Relaxed structures from a DFT study of interstitial H in amorphous Ga-Zn oxide (Ga:Zn = 1:1)

They can include metastable forms and reference structures, such as a clean host or a free molecule. Learned potentials proposed many of the starting structures, and made any amorphous part.

A periodic cell (Ga36HO90Zn36, charge -1), relaxed in r2SCAN:
163
Lattice="12.6926 0 0 0 12.6926 0 0 0 12.6926" pbc="T T T"
Zn 10.668 2.788 0.135
O 10.972 7.9 0.135
O 4.25 9.292 0.099
O 5.554 3.022 0.212
O 7.615 12.667 0.299
O 2.004 3.464 0.378
O 11.644 4.844 0.41
Ga 7.367 6.809 0.374
O 4.185 12.516 0.385
O 8.678 2.96 0.651
Zn 7.315 10.708 0.74
Ga 1.184 1.868 0.763
Ga 2.479 9.015 0.818
O 8.874 5.89 0.904
O 9.338 10.512 1.085
O 12.173 2.366 1.341
O 0.998 7.855 1.297
Ga 8.17 1.325 1.384
O 2.106 10.793 1.455
O 11.998 12.093 1.523
O 4.031 5.399 1.573
O 6.121 7.257 1.633
Ga 5.163 8.811 1.6
Ga 3.242 12.257 1.932
Ga 5.757 2.997 2.083
Zn 2.814 4.062 2.081
H 12.179 9.664 2.126
Ga 10.223 11.769 2.056
O 2.069 1.013 2.16
O 6.131 10.224 2.23
O 9.639 0.782 2.327
Zn 12.14 4.291 2.261
Zn 8.695 4.503 2.337
Ga 0.489 10.837 2.322
O 6.69 4.534 2.379
O 3.522 8.408 2.371
O 6.727 1.529 2.511
Ga 5.418 5.876 2.654
Ga 12.55 7.865 2.74
Zn 11.118 1.871 2.973
O 10.406 3.682 3.113
O 4.254 3.016 3.163
O 1.284 3.84 3.212
O 10.783 8.136 3.228
O 12.377 5.998 3.335
O 4.161 12.098 3.571
Zn 6 0.262 3.8
Zn 1.607 1.938 3.825
Ga 2.699 8.028 3.939
O 10.379 11.397 3.91
Zn 10.475 6.47 4.043
O 7.921 8.748 3.974
Ga 6.784 10.138 3.993
O 0.944 11.293 4.027
O 7.609 11.817 4.008
O 8.78 5.535 4.071
O 0.9 8.354 4.149
Zn 9.756 9.34 4.21
O 12.461 1.42 4.345
Ga 1.131 5.33 4.345
O 5.562 6.643 4.268
O 2.724 6.251 4.465
Zn 7.459 6.935 4.559
Zn 12.079 12.123 4.626
Ga 4.391 2.764 4.983
Zn 9.925 4.143 4.986
Ga 3.853 10.994 5.078
O 3.1 9.332 5.158
Ga 8.996 11.859 5.211
O 5.738 1.541 5.308
Zn 1.169 9.884 5.405
O 5.651 10.575 5.437
O 2.705 2.135 5.495
Zn 4.316 6.247 5.66
O 0.648 4.541 5.898
O 9.353 10.191 5.945
O 4.53 4.296 6.025
O 10.598 5.92 5.976
O 10.639 2.788 6.101
Ga 12.127 1.75 6.173
O 2.727 11.636 6.443
O 7.734 7.022 6.474
O 11.773 12.6 6.46
O 8.555 0.335 6.572
Zn 2.342 0.793 6.922
Ga 6.645 1.491 6.899
Zn 1.918 3.548 6.869
O 12.604 9.739 6.869
Zn 12.112 5.458 7.044
Ga 9.323 6.52 7.14
O 4.663 7.295 7.229
O 7.87 2.815 7.341
Zn 6.063 10.768 7.343
Zn 9.582 1.886 7.403
O 0.749 2.02 7.444
Ga 9.401 9.687 7.689
Zn 6.473 7.114 7.847
Ga 12.18 11.365 7.758
Ga 4.663 4.117 7.851
O 6.234 0.01 7.974
O 0.541 6.718 8.017
O 5.355 2.428 8.095
O 9.898 7.987 8.148
Ga 0.506 8.511 8.151
O 2.945 4.054 8.414
O 8.92 5.255 8.435
Ga 3.929 8.453 8.433
O 2.236 9.188 8.402
O 4.571 10.205 8.381
O 7.745 10.286 8.371
Ga 2.854 11.093 8.371
Zn 8.287 12.186 8.379
O 10.521 10.957 8.53
O 3.258 0.307 8.616
Ga 7.496 4.056 8.649
O 11.535 4.559 8.745
O 5.981 5.126 8.661
O 10.86 1.444 8.787
O 0.928 11.56 8.909
Ga 4.908 0.95 9.113
Zn 12.333 2.745 9.12
Zn 0.246 5.641 9.609
O 7.142 7.648 9.639
O 12.588 8.976 9.824
Ga 9.968 4.493 9.881
Zn 9.12 7.489 9.924
O 4.187 7.611 10.042
O 8.538 0.325 10.077
Zn 11.048 10.123 10.229
O 8.165 3.578 10.279
O 0.896 3.695 10.318
Ga 2.736 3.653 10.258
Zn 5.654 6.406 10.336
Zn 7.288 9.479 10.291
Ga 10.054 1.345 10.432
Zn 2.252 0.399 10.528
Ga 1.187 10.222 10.56
O 2.838 11.192 10.561
O 5.715 0.771 10.728
O 3.422 2.002 10.655
O 9.404 9.341 10.79
O 10.671 3.081 10.9
O 10.021 6.068 10.861
Zn 2.66 6.993 10.945
O 3.604 5.1 11.006
Ga 7.185 12.541 11.229
O 0.87 6.305 11.286
O 6.496 10.806 11.434
O 12.343 10.879 11.509
O 1.815 8.839 11.726
Zn 4.399 10.944 11.794
O 6.465 5.604 11.945
O 0.97 0.747 11.999
O 10.611 0.688 12.048
Zn 7.399 3.776 12.05
Zn 4.589 1.485 12.188
Zn 0.67 4.554 12.165
Zn 0.123 7.909 12.171
Ga 12.14 12.459 12.363
Zn 4.643 4.794 12.554
Ga 9.557 9.072 12.64
Ga 10.429 6.124 12.656
O 7.795 8.529 12.658

A periodic cell (Ga36HO90Zn36, charge -1), relaxed in HSE06:
163
Lattice="12.6926 0 0 0 12.6926 0 0 0 12.6926" pbc="T T T"
Zn 10.664 2.778 0.127
O 10.968 7.89 0.135
O 4.249 9.3 0.108
O 5.554 3.02 0.218
O 7.615 12.672 0.299
O 1.99 3.455 0.39
O 11.642 4.843 0.408
Ga 7.367 6.806 0.378
O 4.173 12.523 0.39
O 8.675 2.951 0.647
Zn 7.321 10.708 0.739
Ga 1.176 1.863 0.772
Ga 2.48 9.026 0.823
O 8.872 5.884 0.893
O 9.344 10.508 1.08
O 12.166 2.361 1.34
O 0.994 7.879 1.309
Ga 8.168 1.325 1.385
O 2.105 10.794 1.472
O 11.993 12.079 1.512
O 4.039 5.385 1.576
O 6.117 7.255 1.627
Ga 5.16 8.807 1.6
Ga 3.236 12.263 1.936
Ga 10.223 11.768 2.049
Ga 5.761 3.001 2.084
Zn 2.818 4.049 2.08
H 12.157 9.668 2.124
O 2.067 1.016 2.167
O 6.138 10.208 2.23
O 9.639 0.777 2.315
Zn 12.137 4.293 2.259
Zn 8.697 4.516 2.343
Ga 0.482 10.832 2.321
O 6.692 4.533 2.381
O 3.522 8.401 2.364
O 6.73 1.536 2.508
Ga 5.421 5.873 2.648
Ga 12.549 7.865 2.749
Zn 11.111 1.874 2.97
O 10.408 3.684 3.115
O 4.264 3.018 3.167
O 1.285 3.847 3.216
O 10.794 8.143 3.247
O 12.384 6 3.334
O 4.162 12.096 3.568
Zn 5.999 0.276 3.805
Zn 1.595 1.944 3.832
Ga 2.698 8.029 3.93
O 10.36 11.408 3.906
O 7.914 8.757 3.992
Ga 6.774 10.139 3.994
O 0.915 11.28 4.027
O 7.593 11.816 4.025
O 8.792 5.543 4.07
Zn 10.489 6.474 4.056
O 0.903 8.342 4.15
Zn 9.746 9.354 4.2
O 12.451 1.416 4.35
Ga 1.137 5.338 4.342
O 5.566 6.626 4.263
O 2.725 6.261 4.462
Zn 7.459 6.934 4.561
Zn 12.061 12.124 4.625
Ga 4.388 2.772 4.984
Zn 9.928 4.142 4.987
O 3.096 9.34 5.133
Ga 3.852 10.995 5.074
Ga 8.982 11.857 5.215
O 5.738 1.558 5.311
Zn 1.165 9.872 5.393
O 5.643 10.568 5.435
O 2.71 2.134 5.497
Zn 4.32 6.247 5.656
O 0.669 4.572 5.904
O 9.363 10.202 5.948
O 4.522 4.294 6.034
O 10.598 5.916 5.984
O 10.645 2.777 6.091
Ga 12.124 1.736 6.177
O 2.744 11.638 6.444
O 7.738 7.005 6.474
O 11.792 12.591 6.466
O 8.554 0.336 6.571
Zn 2.346 0.79 6.927
Ga 6.632 1.506 6.903
Zn 1.92 3.547 6.862
O 12.618 9.728 6.871
Zn 12.12 5.469 7.047
Ga 9.325 6.52 7.141
O 4.666 7.304 7.226
O 7.859 2.818 7.347
Zn 6.051 10.772 7.343
Zn 9.574 1.891 7.385
O 0.747 2.024 7.435
Ga 9.407 9.698 7.687
Zn 6.475 7.11 7.838
Ga 12.193 11.349 7.755
Ga 4.663 4.114 7.855
O 6.228 0.02 7.965
O 0.539 6.725 8.029
O 5.351 2.428 8.102
O 9.883 7.993 8.139
Ga 0.521 8.513 8.156
O 2.95 4.044 8.416
O 8.924 5.254 8.432
Ga 3.934 8.45 8.437
O 2.247 9.184 8.396
O 4.569 10.201 8.385
O 7.751 10.296 8.364
Ga 2.855 11.09 8.369
Zn 8.259 12.199 8.378
O 10.542 10.942 8.528
O 3.264 0.3 8.617
Ga 7.498 4.066 8.647
O 11.53 4.566 8.75
O 5.98 5.123 8.657
O 10.848 1.457 8.78
O 0.94 11.55 8.898
Ga 4.905 0.949 9.113
Zn 12.323 2.755 9.111
Zn 0.242 5.644 9.613
O 7.145 7.654 9.632
O 12.605 8.98 9.824
Ga 9.962 4.494 9.882
Zn 9.125 7.49 9.919
O 4.185 7.596 10.034
O 8.53 0.333 10.078
Zn 11.059 10.116 10.227
Ga 2.732 3.648 10.254
O 8.159 3.596 10.275
O 0.896 3.694 10.314
Zn 5.672 6.419 10.333
Zn 7.309 9.489 10.283
Ga 10.053 1.342 10.422
Zn 2.257 0.392 10.537
Ga 1.194 10.218 10.565
O 2.835 11.188 10.564
O 5.708 0.754 10.723
O 3.418 2 10.653
O 9.416 9.334 10.797
O 10.654 3.077 10.893
O 10.015 6.064 10.862
O 3.585 5.088 11.019
Zn 2.664 6.983 10.956
Ga 7.185 12.543 11.233
O 0.866 6.304 11.29
O 6.511 10.807 11.436
O 12.353 10.885 11.499
O 1.819 8.839 11.737
Zn 4.399 10.95 11.804
O 6.462 5.611 11.948
O 0.971 0.744 12.01
O 10.623 0.682 12.025
Zn 7.402 3.78 12.051
Zn 4.593 1.487 12.182
Zn 0.671 4.549 12.16
Zn 0.133 7.902 12.187
Ga 12.143 12.455 12.358
Zn 4.647 4.792 12.552
Ga 9.56 9.064 12.643
Ga 10.428 6.119 12.652
O 7.808 8.516 12.661

A periodic cell (Ga36HO90Zn36, charge -1), relaxed in r2SCAN:
163
Lattice="12.6926 0 0 0 12.6926 0 0 0 12.6926" pbc="T T T"
Zn 10.678 2.709 0.115
O 10.963 7.856 0.096
O 4.267 9.398 0.084
O 5.604 2.981 0.234
Ga 7.36 6.708 0.337
O 7.416 -0.001 0.364
O 2.004 3.406 0.38
O 11.62 4.75 0.399
O 4.225 12.566 0.424
O 9.279 10.572 0.6
O 8.703 2.879 0.671
Zn 7.293 10.689 0.712
Ga 1.199 1.807 0.77
Ga 2.505 9.206 0.783
O 8.881 5.819 0.88
O 12.177 2.261 1.327
Ga 8.224 1.23 1.415
O 11.93 11.72 1.439
O 4.021 5.353 1.537
Ga 5.143 8.773 1.548
O 2.198 10.918 1.536
O 6.099 7.224 1.564
O 0.609 8.847 1.635
Ga 3.308 12.358 1.976
Ga 5.819 2.969 2.108
Zn 2.828 4.011 2.092
Ga 10.136 11.304 2.1
O 9.717 0.507 2.192
O 2.096 1.058 2.213
O 3.426 8.292 2.213
O 6.138 10.153 2.23
Ga 0.508 10.648 2.2
Zn 12.121 4.191 2.262
Zn 8.711 4.42 2.311
O 6.692 4.548 2.352
O 6.855 1.569 2.624
Ga 5.392 5.86 2.623
Zn 11.169 1.732 2.939
Ga 12.48 7.83 2.919
O 10.396 3.529 3.101
O 4.302 2.986 3.177
O 1.271 3.893 3.201
O 12.319 5.96 3.175
O 10.803 8.204 3.439
O 4.176 12.144 3.626
H 9.697 0.39 3.694
Zn 5.988 0.323 3.855
Zn 1.626 2.03 3.861
Ga 2.773 7.912 3.878
Zn 9.678 9.682 3.856
O 8.779 5.474 4.016
O 7.945 8.763 4.044
Ga 6.74 10.097 4.021
O 0.319 10.788 3.986
Zn 10.374 6.507 4.055
O 5.555 6.72 4.198
O 7.49 11.806 4.159
O 12.55 1.387 4.335
Ga 1.131 5.463 4.293
O 2.892 6.117 4.316
O 0.951 7.842 4.347
Zn 7.475 6.919 4.482
O 10.08 0.317 4.626
Zn 11.85 12.102 4.592
Zn 9.986 4.069 4.946
O 2.945 9.399 4.915
Ga 4.415 2.77 5.01
Ga 3.826 10.987 5.084
O 5.735 1.548 5.389
Zn 1.014 9.598 5.362
Ga 8.781 11.996 5.445
O 2.725 2.163 5.526
O 5.562 10.411 5.457
Zn 4.389 6.215 5.639
O 9.528 10.372 5.834
O 0.695 4.666 5.854
O 10.584 5.84 5.94
O 4.597 4.296 6.051
Ga 12.136 1.684 6.151
O 10.72 2.824 6.19
O 7.649 6.827 6.406
O 2.736 11.624 6.452
O 12.128 12.525 6.463
O 8.351 0.411 6.838
Zn 1.898 3.593 6.825
Zn 2.275 0.783 6.92
O 12.606 9.575 6.925
Ga 6.616 1.49 7.006
Zn 12.086 5.4 7.042
Ga 9.284 6.477 7.05
O 4.611 7.304 7.215
O 7.823 2.896 7.349
Zn 5.994 10.725 7.341
Zn 9.54 1.954 7.408
O 0.748 2.074 7.43
Ga 9.429 9.716 7.551
Ga 12.236 11.253 7.732
Zn 6.436 7.107 7.79
Ga 4.651 4.094 7.876
O 9.848 7.986 7.982
O 6.07 12.652 8.018
O 0.542 6.611 8.077
O 5.329 2.412 8.188
Ga 0.508 8.391 8.221
O 7.742 10.247 8.252
O 2.923 4.042 8.407
O 4.523 10.157 8.406
Ga 2.834 11.063 8.361
O 8.914 5.333 8.477
Ga 3.909 8.399 8.502
O 2.209 9.114 8.513
O 10.566 10.908 8.474
Zn 8.074 12.141 8.527
O 3.142 0.282 8.648
Ga 7.49 4.123 8.66
O 11.512 4.503 8.734
O 5.945 5.136 8.679
O 10.837 1.397 8.752
O 0.941 11.416 8.936
Ga 4.796 0.923 9.149
Zn 12.319 2.697 9.062
Zn 0.239 5.533 9.647
O 7.111 7.615 9.563
Zn 9.11 7.377 9.766
Ga 9.97 4.457 9.884
O 12.566 8.844 9.911
O 8.493 0.34 10.138
O 4.165 7.553 10.105
Ga 2.71 3.607 10.236
Zn 11.024 10.119 10.177
O 0.871 3.64 10.324
O 8.17 3.594 10.272
Zn 5.678 6.387 10.331
Zn 7.309 9.398 10.294
Ga 10.07 1.3 10.407
Ga 1.211 10.189 10.546
Zn 2.233 0.356 10.579
O 9.405 9.214 10.61
O 2.843 11.161 10.626
O 5.614 0.623 10.747
O 3.415 1.969 10.653
O 10.068 6.048 10.833
O 10.663 3.036 10.886
O 3.559 5.033 11.031
Zn 2.651 6.883 10.998
O 0.837 6.268 11.342
Ga 7.156 12.53 11.278
O 6.537 10.762 11.409
O 12.333 10.84 11.425
Zn 12.637 7.98 11.813
O 1.747 8.782 11.833
Zn 4.471 11.042 11.776
O 6.456 5.516 11.914
O 10.625 0.658 12.02
O 0.96 0.642 12.052
Zn 7.431 3.701 12.059
Zn 4.6 1.504 12.193
Zn 0.652 4.476 12.181
Ga 12.093 12.363 12.377
Zn 4.658 4.726 12.539
O 7.77 8.379 12.481
Ga 9.508 8.976 12.455
Ga 10.439 6.063 12.637

A periodic cell (Ga36HO90Zn36, charge -1), relaxed in HSE06:
163
Lattice="12.6926 0 0 0 12.6926 0 0 0 12.6926" pbc="T T T"
Zn 10.674 2.703 0.112
O 10.96 7.85 0.084
O 4.262 9.397 0.095
O 5.599 2.979 0.241
Ga 7.358 6.704 0.34
O 7.423 0.002 0.361
O 1.987 3.403 0.39
O 11.622 4.759 0.4
O 4.217 12.567 0.425
O 9.27 10.552 0.619
O 8.699 2.87 0.67
Zn 7.291 10.697 0.716
Ga 1.189 1.807 0.779
Ga 2.501 9.211 0.788
O 8.88 5.817 0.872
O 12.171 2.263 1.332
Ga 8.223 1.23 1.418
O 11.928 11.709 1.424
O 4.025 5.346 1.542
O 2.194 10.917 1.545
O 6.093 7.222 1.559
O 0.606 8.849 1.638
Ga 5.136 8.767 1.552
Ga 3.303 12.357 1.976
Ga 5.822 2.971 2.109
Zn 2.831 4.001 2.089
Ga 10.138 11.307 2.099
O 9.715 0.51 2.192
O 2.099 1.062 2.212
O 3.419 8.291 2.211
O 6.139 10.136 2.234
Ga 0.501 10.647 2.196
Zn 12.121 4.199 2.26
Zn 8.713 4.433 2.317
O 6.693 4.545 2.352
O 6.851 1.569 2.616
Ga 5.396 5.856 2.617
Zn 11.16 1.742 2.945
Ga 12.479 7.833 2.92
O 10.401 3.541 3.105
O 4.311 2.99 3.181
O 1.277 3.892 3.206
O 12.341 5.965 3.183
O 10.799 8.191 3.423
O 4.177 12.141 3.62
H 9.702 0.376 3.685
Zn 5.99 0.329 3.858
Zn 1.621 2.027 3.863
Ga 2.759 7.924 3.872
Zn 9.675 9.664 3.869
O 8.789 5.48 4.02
Ga 6.737 10.098 4.023
O 0.313 10.794 3.976
Zn 10.394 6.5 4.068
O 7.933 8.764 4.059
O 5.555 6.696 4.195
O 7.483 11.802 4.164
O 12.547 1.386 4.341
Ga 1.139 5.453 4.294
O 2.878 6.14 4.324
O 0.946 7.866 4.339
Zn 7.47 6.915 4.491
O 10.075 0.311 4.615
Zn 11.856 12.108 4.598
O 2.949 9.407 4.902
Ga 4.413 2.774 5.011
Zn 9.976 4.066 4.95
Ga 3.828 10.988 5.079
Zn 1.015 9.609 5.349
O 5.737 1.56 5.386
Ga 8.78 11.997 5.437
O 2.731 2.157 5.526
O 5.561 10.419 5.455
Zn 4.385 6.215 5.637
O 9.516 10.377 5.842
O 0.713 4.682 5.864
O 10.582 5.84 5.95
O 4.58 4.293 6.057
Ga 12.136 1.679 6.153
O 10.716 2.809 6.179
O 7.653 6.812 6.41
O 2.749 11.623 6.452
O 12.128 12.524 6.469
O 8.342 0.412 6.826
Zn 1.903 3.586 6.824
Zn 2.284 0.78 6.925
O 12.624 9.575 6.926
Ga 6.612 1.495 7
Zn 12.094 5.413 7.042
Ga 9.284 6.477 7.057
O 4.613 7.307 7.217
Zn 5.987 10.73 7.344
Zn 9.534 1.949 7.396
O 0.746 2.073 7.423
O 7.816 2.892 7.357
Ga 9.425 9.725 7.555
Ga 12.247 11.246 7.728
Zn 6.437 7.099 7.785
Ga 4.653 4.09 7.878
O 9.831 7.992 7.979
O 6.072 12.661 8.012
O 0.536 6.622 8.083
O 5.324 2.409 8.182
Ga 0.521 8.398 8.223
O 7.745 10.261 8.255
O 2.93 4.034 8.411
O 4.52 10.152 8.406
Ga 2.838 11.06 8.359
O 8.917 5.328 8.475
Ga 3.912 8.395 8.504
O 2.218 9.111 8.515
O 10.581 10.897 8.467
Zn 8.063 12.158 8.521
O 3.153 0.275 8.649
Ga 7.494 4.125 8.659
O 11.507 4.509 8.736
O 5.946 5.126 8.678
O 10.824 1.408 8.754
O 0.951 11.406 8.926
Ga 4.8 0.923 9.146
Zn 12.31 2.704 9.054
Zn 0.239 5.532 9.643
O 7.112 7.621 9.557
Zn 9.11 7.383 9.768
Ga 9.966 4.459 9.886
O 12.578 8.85 9.91
O 8.492 0.336 10.143
O 4.166 7.541 10.098
Ga 2.707 3.602 10.235
Zn 11.031 10.115 10.171
O 0.872 3.641 10.319
O 8.166 3.603 10.27
Zn 5.695 6.396 10.328
Zn 7.325 9.408 10.289
Ga 10.063 1.302 10.404
Ga 1.215 10.189 10.546
Zn 2.239 0.352 10.592
O 9.412 9.217 10.618
O 2.84 11.159 10.628
O 5.624 0.635 10.739
O 3.411 1.967 10.652
O 10.059 6.045 10.835
O 10.647 3.036 10.885
O 3.543 5.021 11.045
Zn 2.658 6.874 11.006
O 0.836 6.27 11.335
Ga 7.154 12.532 11.281
O 6.539 10.767 11.41
O 12.34 10.851 11.409
Zn 12.643 7.979 11.808
O 1.748 8.789 11.84
Zn 4.466 11.036 11.785
O 6.452 5.52 11.917
O 10.638 0.658 12.004
O 0.959 0.644 12.063
Zn 7.43 3.701 12.059
Zn 4.606 1.501 12.187
Zn 0.653 4.481 12.175
Ga 12.096 12.361 12.37
Zn 4.661 4.726 12.54
O 7.78 8.36 12.472
Ga 9.506 8.97 12.459
Ga 10.437 6.062 12.633

A periodic cell (Ga36HO90Zn36, charge -1), relaxed in r2SCAN:
163
Lattice="12.6926 0 0 0 12.6926 0 0 0 12.6926" pbc="T T T"
O 4.295 9.457 0.116
Zn 10.663 2.647 0.177
O 5.588 3.01 0.227
O 10.977 7.855 0.153
O 7.366 0.071 0.285
Ga 7.365 6.693 0.346
O 1.913 3.411 0.426
O 4.239 12.593 0.448
O 11.602 4.721 0.451
O 8.672 2.914 0.696
O 9.243 10.55 0.658
Ga 2.528 9.242 0.805
Zn 7.285 10.825 0.754
Ga 1.116 1.813 0.863
O 8.886 5.824 0.895
Ga 8.15 1.261 1.399
O 12.091 2.195 1.479
O 4.035 5.419 1.501
O 11.914 11.71 1.46
O 6.139 7.27 1.578
Ga 5.181 8.821 1.569
O 2.192 10.943 1.572
O 0.621 8.871 1.668
Zn 2.776 4.154 2.04
Ga 3.307 12.388 1.986
O 9.619 0.487 2.098
Ga 5.758 3.015 2.107
Ga 10.11 11.388 2.12
O 3.462 8.319 2.216
Ga 0.499 10.668 2.246
O 2.106 1.084 2.257
Zn 12.08 4.119 2.334
Zn 8.694 4.421 2.331
O 6.189 10.189 2.266
O 6.663 4.576 2.374
O 6.771 1.591 2.589
Ga 5.387 5.913 2.626
Ga 12.489 7.83 2.922
Zn 10.889 1.59 3.102
O 4.255 3.066 3.208
O 10.345 3.488 3.164
O 1.28 3.986 3.216
O 12.271 5.967 3.185
O 10.856 8.254 3.549
O 4.177 12.181 3.639
Zn 1.889 2.221 3.848
Zn 9.654 9.699 3.769
Zn 5.973 0.368 3.877
Ga 2.835 7.912 3.878
O 8.779 5.532 3.995
O 0.352 10.843 4.039
Zn 10.395 6.518 4.058
Ga 6.788 10.186 4.059
H 0.336 0.483 4.183
O 5.554 6.807 4.186
O 7.976 8.837 4.173
O 7.536 11.903 4.151
O 0.14 1.423 4.338
Ga 1.135 5.558 4.319
O 2.946 6.122 4.318
O 0.998 7.799 4.336
Zn 7.478 6.956 4.484
O 10.464 0.463 4.728
O 2.983 9.408 4.906
Zn 11.46 11.431 4.895
Ga 4.481 2.867 5.045
Zn 9.987 4.097 4.976
Ga 3.838 11.014 5.088
Ga 8.928 12.309 5.254
O 5.805 1.644 5.372
Zn 1.085 9.594 5.373
O 5.579 10.479 5.446
O 2.817 2.215 5.588
Zn 4.432 6.273 5.662
O 9.764 10.626 5.742
O 0.733 4.745 5.876
O 10.573 5.834 5.953
Ga 12.01 1.47 6.085
O 4.692 4.375 6.084
O 10.817 2.857 6.186
O 7.628 6.792 6.404
O 12.384 12.37 6.407
O 2.766 11.624 6.471
O 8.403 0.557 6.751
Zn 1.84 3.556 6.822
Zn 2.217 0.769 6.911
O 12.666 9.538 6.934
Ga 6.674 1.576 6.991
Ga 9.283 6.527 7.039
Zn 12.073 5.371 7.057
O 4.635 7.382 7.227
O 0.682 2.02 7.347
O 7.854 3.022 7.337
Zn 6.029 10.764 7.329
Zn 9.565 2.098 7.42
Ga 9.51 9.816 7.432
Zn 6.457 7.189 7.794
Ga 12.338 11.215 7.78
Ga 4.644 4.118 7.901
O 9.857 8.07 7.9
O 6.122 0.018 7.966
O 7.832 10.348 8.011
O 0.525 6.59 8.11
O 5.378 2.456 8.207
Ga 0.552 8.364 8.251
O 2.908 4.007 8.398
O 4.563 10.201 8.427
Ga 2.879 11.102 8.393
Zn 8.151 12.197 8.414
O 8.927 5.447 8.525
Ga 3.947 8.442 8.548
O 10.642 10.927 8.462
O 3.153 0.318 8.649
O 2.237 9.125 8.567
O 10.834 1.417 8.733
Ga 7.496 4.23 8.659
O 11.477 4.482 8.746
O 5.923 5.189 8.701
Zn 12.344 2.69 8.973
O 0.998 11.419 8.99
Ga 4.829 0.924 9.091
O 7.139 7.646 9.567
Zn 0.199 5.524 9.675
Zn 9.173 7.419 9.724
Ga 9.966 4.469 9.929
O 12.591 8.844 9.927
O 8.496 0.364 10.072
O 4.181 7.576 10.145
Ga 2.68 3.607 10.234
Zn 11.048 10.125 10.176
O 0.84 3.631 10.31
O 8.158 3.659 10.265
Zn 5.693 6.408 10.329
Ga 10.088 1.305 10.399
O 9.443 9.22 10.637
Zn 7.283 9.254 10.575
Ga 1.25 10.183 10.57
Zn 2.263 0.377 10.655
O 5.565 0.556 10.716
O 3.399 1.994 10.696
O 2.868 11.185 10.664
O 10.119 6.078 10.85
O 10.611 3.033 10.946
O 3.516 5.04 11.033
Zn 2.644 6.888 11.018
Ga 7.162 12.529 11.197
O 0.819 6.269 11.361
O 6.557 10.768 11.447
O 12.36 10.824 11.446
Zn 12.641 7.99 11.835
Zn 4.499 11.093 11.79
O 6.451 5.529 11.914
O 1.771 8.778 11.863
O 10.636 0.622 11.993
O 0.958 0.649 12.124
Zn 7.441 3.721 12.061
Zn 4.623 1.51 12.183
Zn 0.598 4.466 12.179
O 7.797 8.337 12.425
Ga 12.102 12.345 12.397
Zn 4.655 4.74 12.508
Ga 9.534 8.982 12.484
Ga 10.456 6.055 12.663
